Relaxed point defects in PmAlO3 (Pnma)

Each is one defect in a periodic cell, named by the atoms that it adds and removes. Nearby atoms may have rearranged, and its site needn't be the most stable one. Unless it was free, the lattice is the bulk crystal's, which may come from another functional.

One interstitial H atom (Al4HO12Pm4, net moment 1 μB), relaxed in r2SCAN with the lattice free:
21
Lattice="-5.3471 0.0347 -0.0144 -0.0146 0.001 -5.2976 0.0489 -7.5492 0.0013" pbc="T T T"
O -2.875 -5.643 -5.262
Al -2.656 0.005 -5.3
O -1.068 -7.535 -4.192
O -4.23 -3.571 -4.193
H -1.228 -5.031 -4.039
O -3.811 -0.155 -3.812
O -1.592 -3.662 -3.725
O -5.061 -5.639 -2.677
Al -5.342 0.017 -2.693
Pm -2.695 -5.646 -2.61
Al -5.308 -3.724 -2.644
Pm -2.658 -1.82 -2.608
O -0.178 -1.886 -2.523
O -1.458 -7.343 -1.526
O -3.777 -3.664 -1.541
O -4.159 -0.096 -1.176
O -1.104 -3.977 -1.109
Pm -5.208 -5.734 -0.129
O -2.457 -1.872 -0.138
Al -2.673 -3.741 -0.021
Pm -0.016 -1.913 -0.021
